Relaxed surfaces of LaCrSi2 (Cmcm)

Miller indices refer to the conventional cell with roughly a = 4.2 Å, b = 17.9 Å, c = 4.1 Å. A slab's termination, or an adsorbate's site, needn't be the most stable one. Unless it was free, the lattice is the bulk crystal's, which may come from another functional.

A (150) slab (16 Cr, 16 La and 32 Si atoms), relaxed in r2SCAN:
64
Lattice="4.1755 0 0 0 27.7773 0 0 0 25.199" pbc="T T F"
Si 1.044 5.441 8.04
Si 1.044 19.33 8.04
Cr 3.132 11.301 8.09
Cr 3.132 25.19 8.09
Si 3.132 13.793 8.231
Si 3.132 27.682 8.231
La 1.044 2.174 8.5
La 3.132 7.743 8.524
La 1.044 16.062 8.5
La 3.132 21.632 8.524
Si 3.132 4.519 8.835
Si 3.132 18.408 8.835
Si 1.044 10.167 8.898
Si 1.044 24.055 8.898
Cr 1.044 12.794 9.192
Cr 1.044 26.683 9.192
Cr 3.132 0.57 10.657
Si 1.044 8.677 10.75
Cr 3.132 14.458 10.657
Si 1.044 22.565 10.75
Si 3.132 3.09 10.819
Si 3.132 16.979 10.819
La 1.044 5.473 11.223
La 1.044 19.361 11.223
La 3.132 11.076 11.261
La 3.132 24.965 11.261
Si 3.132 7.866 11.62
Si 3.132 21.755 11.62
Si 1.044 13.496 11.655
Si 1.044 27.385 11.655
Cr 1.044 2.156 11.898
Cr 1.044 16.045 11.898
Cr 3.132 3.814 13.301
Cr 3.132 17.703 13.301
Si 3.132 6.363 13.544
Si 3.132 20.252 13.544
Si 1.044 11.993 13.579
Si 1.044 25.882 13.579
La 1.044 8.783 13.938
La 1.044 22.672 13.938
La 3.132 0.498 13.976
La 3.132 14.386 13.976
Si 1.044 2.88 14.38
Si 3.132 11.183 14.449
Si 1.044 16.769 14.38
Si 3.132 25.071 14.449
Cr 1.044 5.401 14.542
Cr 1.044 19.29 14.542
Cr 3.132 7.065 16.007
Cr 3.132 20.954 16.007
Si 3.132 9.692 16.301
Si 3.132 23.581 16.301
Si 1.044 1.451 16.364
Si 1.044 15.34 16.364
La 3.132 3.797 16.699
La 1.044 12.116 16.675
La 3.132 17.686 16.699
La 1.044 26.005 16.675
Si 1.044 6.066 16.968
Si 1.044 19.955 16.968
Cr 1.044 8.558 17.109
Cr 1.044 22.447 17.109
Si 3.132 0.529 17.159
Si 3.132 14.418 17.159

A (061) slab (20 Cr, 20 La and 40 Si atoms), relaxed in r2SCAN:
80
Lattice="4.2881 0 0 0 30.6517 0 0 0 26.4478" pbc="T T F"
Si 2.144 9.114 7.925
Si 0 24.44 7.925
La 0 6.819 8.036
Cr 2.144 11.615 8.045
La 2.144 22.144 8.036
Cr 0 26.941 8.045
Si 2.144 4.472 8.275
Si 0 19.797 8.275
Si 2.144 2.093 8.48
Si 0 17.419 8.48
La 2.144 15.106 8.763
La 0 30.431 8.763
Cr 0 10.059 8.933
Si 0 12.724 8.867
Cr 2.144 25.385 8.933
Si 2.144 28.05 8.867
Si 2.144 5.826 10.254
Cr 2.144 8.332 10.302
Si 0 21.152 10.254
Cr 0 23.658 10.302
La 0 3.466 10.435
La 2.144 18.791 10.435
Si 2.144 1.14 10.675
Si 0 16.466 10.675
Si 0 14.06 10.852
Si 2.144 29.386 10.852
La 2.144 11.657 11.166
La 0 26.983 11.166
Cr 0 6.724 11.403
Si 0 9.245 11.355
Cr 2.144 22.049 11.403
Si 2.144 24.571 11.355
Cr 2.144 5.032 12.64
Cr 0 20.358 12.64
Si 2.144 2.508 12.675
Si 0 17.834 12.675
La 0 0.077 12.841
La 2.144 15.403 12.841
Si 0 13.051 13.099
Si 2.144 28.377 13.099
Si 0 10.649 13.349
Si 2.144 25.975 13.349
La 2.144 8.297 13.607
La 0 23.623 13.607
Cr 0 3.342 13.808
Si 0 5.866 13.773
Cr 2.144 18.668 13.808
Si 2.144 21.191 13.773
Cr 2.144 1.65 15.044
Cr 0 16.976 15.044
Si 0 14.455 15.093
Si 2.144 29.781 15.093
La 2.144 12.043 15.282
La 0 27.369 15.282
Si 0 9.64 15.596
Si 2.144 24.966 15.596
Si 0 7.234 15.773
Si 2.144 22.56 15.773
La 2.144 4.908 16.013
La 0 20.234 16.013
Cr 0 0.042 16.146
Cr 2.144 15.368 16.146
Si 0 2.548 16.194
Si 2.144 17.874 16.194
Cr 0 13.641 17.515
Cr 2.144 28.967 17.515
Si 0 10.976 17.58
Si 2.144 26.302 17.58
La 2.144 8.594 17.685
La 0 23.92 17.685
Si 0 6.281 17.968
Si 2.144 21.606 17.968
Si 0 3.902 18.173
Si 2.144 19.228 18.173
La 2.144 1.555 18.411
Cr 2.144 12.085 18.402
La 0 16.881 18.411
Cr 0 27.411 18.402
Si 2.144 14.586 18.523
Si 0 29.912 18.523

A (010) slab (8 Cr, 8 La and 16 Si atoms, net moment 0.3 μB), relaxed in r2SCAN with the first 16 atoms held:
32
Lattice="4.2881 0 0 0 8.3509 0 0 0 33.3003" pbc="T T F"
Si 0 3.132 12.6
Si 0 7.307 12.6
Cr 0 1.044 14.013
Cr 2.144 3.132 13.991
Cr 0 5.219 14.013
Cr 2.144 7.307 13.991
Si 2.144 1.044 15.404
Si 2.144 5.219 15.404
La 0 3.132 16.65
La 0 7.307 16.65
Si 2.144 1.044 17.824
Si 2.144 5.219 17.824
Si 2.144 3.132 19.01
Si 2.144 7.307 19.01
La 0 1.044 20.184
La 0 5.219 20.184
La 2.144 3.132 8.027
Si 0 1.098 8.916
Si 0 5.165 8.916
Si 0 3.132 10.214
Si 0 7.307 10.152
La 2.144 1.013 11.33
La 2.144 5.25 11.33
Si 2.144 3.132 21.432
Si 2.144 7.307 21.428
Cr 0 7.307 22.724
Cr 2.144 1.047 22.869
Cr 0 3.132 22.863
Cr 2.144 5.216 22.869
Si 0 0.97 24.184
Si 0 5.293 24.184
La 2.144 7.307 25.222

A (111) slab (16 Cr, 16 La and 32 Si atoms, net moment 0.2 μB), relaxed in r2SCAN:
64
Lattice="5.9852 0 0 2.9129 17.9118 0 0 0 27.4417" pbc="T T F"
Cr 2.376 12.299 8.098
Cr 5.357 12.315 8.088
Si 6.938 8.167 8.618
La 3.877 9.342 8.789
Si 5.436 17.531 8.759
La 5.414 0.877 9.016
Si 6.862 10.499 9
Si 2.412 1.847 9.371
Si 3.879 13.765 9.495
Si 5.435 4.529 9.729
La 6.855 14.951 9.717
Si 3.777 16.132 9.725
La 2.418 5.617 9.761
Si 5.361 6.857 9.8
Cr 2.449 11.913 10.615
Cr 5.431 11.936 10.616
Cr 0.954 2.984 10.962
Cr 3.975 2.971 10.964
Si 3.97 7.861 11.533
Si 8.43 16.906 11.621
La 6.955 9.012 11.751
La 2.493 0.112 11.943
Si 3.966 10.263 11.871
Si 5.488 1.333 12.144
Si 6.962 13.071 12.348
Si 2.488 4.113 12.61
La 3.962 14.321 12.617
La 5.49 5.348 12.78
Si 2.467 6.492 12.828
Si 6.928 15.453 12.81
Cr 2.521 11.445 13.6
Cr 5.499 11.412 13.593
Cr 1.029 2.47 13.842
Cr 4.036 2.503 13.848
Si 7.069 7.423 14.613
Si 5.52 16.373 14.632
La 4.045 8.567 14.662
Si 7.047 9.802 14.832
La 8.486 17.506 14.825
Si 2.573 0.844 15.094
Si 4.048 12.582 15.298
La 7.042 13.803 15.499
Si 5.569 3.652 15.571
La 2.58 4.903 15.69
Si 4.018 14.921 15.821
Si 5.565 6.053 15.909
Cr 2.596 10.93 16.48
Cr 5.56 10.944 16.478
Cr 1.101 2.002 16.826
Cr 4.104 1.979 16.826
Si 4.174 7.058 17.642
La 7.118 8.298 17.681
Si 4.101 9.385 17.713
Si 2.686 15.694 17.717
La 5.594 16.876 17.724
Si 5.656 0.15 17.947
Si 7.123 12.068 18.071
Si 2.673 3.416 18.442
La 4.121 13.038 18.426
La 5.659 4.573 18.653
Si 7.013 14.295 18.683
Si 2.598 5.748 18.823
Cr 1.174 1.616 19.344
Cr 4.178 1.6 19.354

A (101) slab (16 Cr, 16 La and 32 Si atoms), relaxed in r2SCAN:
64
Lattice="5.9852 0 0 0 17.6603 0 0 0 29.1019" pbc="T T F"
Cr 0.82 4.405 8.185
Cr 3.813 4.426 8.186
Si 5.402 0.382 9.339
La 2.334 1.564 9.318
Si 5.316 2.743 9.341
Si 2.324 6.087 9.341
La 5.327 7.266 9.318
Si 2.409 8.448 9.339
Cr 0.896 4.409 10.708
Cr 3.889 4.421 10.709
Si 0.831 9.568 10.702
Si 3.823 16.922 10.702
La 3.882 10.789 10.858
La 0.889 15.701 10.858
Si 0.914 11.882 11.008
Si 3.906 14.609 11.008
Si 2.415 2.971 12.206
Si 5.408 5.859 12.206
Si 2.437 0.539 12.26
La 5.413 1.71 12.292
La 2.42 7.12 12.292
Si 5.429 8.291 12.259
Cr 2.446 13.232 12.449
Cr 5.438 13.258 12.45
Cr 0.959 4.431 13.707
Cr 3.951 4.399 13.706
Si 3.922 9.445 13.746
Si 0.929 17.045 13.746
La 0.971 10.585 13.879
Si 3.967 11.838 13.902
Si 0.974 14.652 13.902
La 3.964 15.906 13.879
La 2.499 1.755 15.223
Si 5.489 3.008 15.2
Si 2.496 5.822 15.199
La 5.492 7.076 15.223
Si 5.534 0.615 15.356
Si 2.541 8.215 15.356
Cr 5.504 13.229 15.395
Cr 2.512 13.261 15.395
Cr 1.025 4.402 16.652
Cr 4.017 4.428 16.652
Si 1.034 9.369 16.842
La 4.043 10.541 16.81
La 1.05 15.95 16.81
Si 4.026 17.121 16.842
Si 1.055 11.801 16.896
Si 4.048 14.689 16.896
Si 2.557 3.052 18.094
Si 5.55 5.779 18.094
La 5.574 1.959 18.244
La 2.581 6.871 18.244
Si 2.64 0.738 18.4
Si 5.632 8.092 18.399
Cr 2.574 13.24 18.393
Cr 5.567 13.251 18.393
Si 4.054 9.212 19.763
La 1.137 10.394 19.784
Si 4.139 11.574 19.761
Si 1.147 14.917 19.761
La 4.129 16.097 19.784
Si 1.061 17.279 19.763
Cr 2.65 13.235 20.916
Cr 5.643 13.256 20.917

A (170) slab (20 Cr, 20 La and 40 Si atoms, net moment 0.7 μB), relaxed in r2SCAN with the first 40 atoms held:
80
Lattice="4.1755 0 0 0 34.8266 0 0 0 28.7759" pbc="T T F"
Cr 1.044 8.061 12.146
Cr 1.044 25.475 12.146
Si 1.044 0.585 12.169
La 3.132 3.028 12.245
Si 1.044 17.998 12.169
La 3.132 20.442 12.245
Si 1.044 5.508 12.258
Si 1.044 22.921 12.258
Si 3.132 12.474 13.102
La 1.044 14.954 13.116
Si 3.132 29.887 13.102
La 1.044 32.367 13.116
Cr 3.132 9.921 13.214
Si 3.132 17.397 13.192
Cr 3.132 27.334 13.214
Si 3.132 34.81 13.192
Si 1.044 4.281 14.343
Cr 1.044 11.757 14.321
Si 1.044 21.694 14.343
Cr 1.044 29.171 14.321
La 3.132 6.724 14.419
Si 1.044 9.204 14.433
La 3.132 24.137 14.419
Si 1.044 26.617 14.433
La 1.044 1.236 15.291
Si 3.132 16.17 15.277
La 1.044 18.649 15.291
Si 3.132 33.583 15.277
Si 3.132 3.679 15.366
Cr 3.132 13.616 15.389
Si 3.132 21.093 15.366
Cr 3.132 31.03 15.389
Si 1.044 7.977 16.518
Cr 1.044 15.453 16.495
Si 1.044 25.39 16.518
Cr 1.044 32.866 16.495
La 3.132 10.42 16.593
Si 1.044 12.9 16.607
La 3.132 27.833 16.593
Si 1.044 30.313 16.607
Si 1.044 28.066 7.803
La 3.132 30.297 8.05
Si 3.132 22.656 8.842
La 1.044 24.942 8.787
Si 3.132 27.318 8.756
Cr 3.132 20.169 9.09
Cr 1.044 21.819 9.941
Si 1.044 31.773 9.863
Si 1.044 14.362 9.971
La 3.132 16.726 10.13
Si 1.044 19.179 10.087
La 3.132 34.044 10.254
Si 3.132 8.917 10.949
La 1.044 11.222 10.919
Si 3.132 13.616 10.946
Si 3.132 26.21 10.925
La 1.044 28.656 10.969
Si 3.132 31.095 10.978
Cr 3.132 23.7 11.129
Cr 3.132 6.447 11.25
La 1.044 4.942 17.414
Si 3.132 2.502 17.45
Cr 3.132 17.338 17.549
Si 3.132 19.882 17.464
La 1.044 22.347 17.467
Si 3.132 7.335 17.561
Si 3.132 24.816 17.564
Cr 3.132 34.684 17.617
Cr 1.044 1.512 18.447
Si 1.044 16.767 18.507
Cr 1.044 19.162 18.666
Si 1.044 29.172 18.756
La 3.132 31.56 18.781
Si 1.044 33.865 18.776
Si 3.132 23.665 19.645
La 1.044 26.092 19.589
Cr 3.132 21.054 19.745
Si 3.132 28.448 19.737
Si 1.044 20.305 20.723
Cr 1.044 22.71 20.673
